Relaxed point defects in LaNi2Al3 (Cmcm)

Each is one defect in a periodic cell, named by the atoms that it adds and removes. Nearby atoms may have rearranged, and its site needn't be the most stable one. Unless it was free, the lattice is the bulk crystal's, which may come from another functional.

One La vacancy (Al24La7Ni16), relaxed in r2SCAN:
47
Lattice="0 7.7656 -5.0974 0 7.7656 5.0974 10.2109 0 0" pbc="T T T"
Al 2.091 6.02 -3.823
Al 8.12 6.02 -3.823
Al 5.105 8.327 -3.823
Ni 2.044 3.891 -2.549
Ni 8.167 3.891 -2.549
Ni 3.106 7.754 -2.541
Ni 7.104 7.754 -2.541
La 0 6.741 -1.441
Al 0 3.432 -1.298
Al 3.065 5.628 -1.258
Al 7.145 5.628 -1.258
Al 5.105 7.293 -1.263
Al 2.014 9.501 -1.267
Al 8.196 9.501 -1.267
La 5.105 10.489 -1.342
Al 0 11.198 -1.25
Al 3.065 13.394 -1.29
Al 7.145 13.394 -1.29
La 5.105 2.723 -1.207
Ni 2.037 3.899 -0.011
Ni 8.174 3.899 -0.011
Ni 3.055 7.768 0.005
Ni 7.156 7.768 0.005
Ni 2.044 11.656 0.001
Ni 8.167 11.656 0.001
Al 2.832 2.057 1.274
Al 7.379 2.057 1.274
Al 0 4.11 1.274
La 5.105 5.055 1.274
Al 1.932 6.04 1.274
Al 8.279 6.04 1.274
Al 5.105 8.243 1.274
La 0 8.939 1.274
Al 3.09 9.928 1.274
Al 7.121 9.928 1.274
Al 0 12.174 1.274
La 5.105 12.824 1.274
Ni 3.055 7.768 2.544
Ni 7.156 7.768 2.544
Ni 2.037 3.899 2.56
Ni 8.174 3.899 2.56
Al 5.105 7.293 3.812
Al 2.014 9.501 3.815
Al 8.196 9.501 3.815
La 0 6.741 3.989
Ni 3.106 7.754 5.09
Ni 7.104 7.754 5.09

One Ni vacancy (Al24La8Ni15), relaxed in r2SCAN:
47
Lattice="0 7.7656 -5.0974 0 7.7656 5.0974 10.2109 0 0" pbc="T T T"
Al 8.164 6.044 -3.824
Al 2.086 6.098 -3.841
Al 5.069 8.217 -3.811
La 10.163 8.935 -3.809
Ni 2.024 3.883 -2.549
Ni 8.194 3.883 -2.549
Ni 3.085 7.779 -2.534
Ni 7.131 7.773 -2.542
La 5.123 2.761 -1.289
Al 0.014 3.371 -1.28
Al 3.068 5.608 -1.28
Al 7.155 5.616 -1.275
La 0.022 6.602 -1.293
Al 5.104 7.272 -1.274
Al 2.031 9.506 -1.266
Al 8.177 9.501 -1.269
La 5.104 10.478 -1.27
Al 0.004 11.175 -1.27
Al 3.058 13.399 -1.312
Al 7.118 13.377 -1.279
Ni 7.075 0 0
Ni 2.046 3.832 -0.001
Ni 8.191 3.876 -0.002
Ni 3.074 7.766 0
Ni 7.132 7.766 0
Ni 2.046 11.7 0.001
Ni 8.191 11.656 0.002
Al 3.058 2.132 1.312
Al 7.118 2.154 1.279
Al 0.004 4.356 1.27
La 5.104 5.053 1.27
Al 2.031 6.026 1.266
Al 8.177 6.03 1.269
Al 5.104 8.259 1.274
La 0.022 8.929 1.293
Al 3.068 9.924 1.28
Al 7.155 9.915 1.275
Al 0.014 12.16 1.28
La 5.123 12.77 1.289
Ni 2.025 3.883 2.549
Ni 8.179 3.883 2.549
Ni 3.085 7.753 2.534
Ni 7.131 7.758 2.542
La 10.163 6.596 3.809
Al 5.069 7.314 3.811
Al 2.086 9.434 3.841
Al 8.164 9.487 3.824

One Al vacancy (Al23La8Ni16), relaxed in r2SCAN:
47
Lattice="0 7.7656 -5.0974 0 7.7656 5.0974 10.2109 0 0" pbc="T T T"
Al 2.028 6.057 -3.823
Al 8.183 6.057 -3.823
Al 5.105 8.248 -3.823
La 0 9.15 -3.823
Ni 2.084 11.638 -2.553
Ni 8.127 11.638 -2.553
Ni 2.023 3.9 -2.547
Ni 8.187 3.9 -2.547
Ni 3.08 7.775 -2.541
Ni 7.131 7.775 -2.541
La 5.105 2.742 -1.274
Al 3.054 5.626 -1.264
Al 7.157 5.626 -1.264
La 0 6.67 -1.318
Al 5.105 7.288 -1.261
Al 2.028 9.515 -1.265
Al 8.183 9.515 -1.265
La 5.105 10.508 -1.274
Al 0 11.256 -1.344
Al 3.054 13.392 -1.285
Al 7.157 13.392 -1.285
Al 0 3.491 -1.205
Ni 2.084 3.872 0.005
Ni 8.127 3.872 0.005
Ni 3.053 7.751 0.015
Ni 7.158 7.751 0.015
Ni 2.023 11.665 -0.002
Ni 8.187 11.665 -0.002
Al 3.086 2.142 1.274
Al 7.125 2.142 1.274
La 5.105 5.068 1.274
Al 1.879 5.967 1.274
Al 8.332 5.967 1.274
Al 5.105 8.25 1.274
La 0 8.932 1.274
Al 3.059 9.925 1.274
Al 7.152 9.925 1.274
Al 0 12.134 1.274
La 5.105 12.814 1.274
Ni 3.053 7.751 2.534
Ni 7.158 7.751 2.534
Al 5.105 7.288 3.81
Al 2.028 9.515 3.814
Al 8.183 9.515 3.814
La 0 6.67 3.867
Ni 3.08 7.775 5.09
Ni 7.131 7.775 5.09
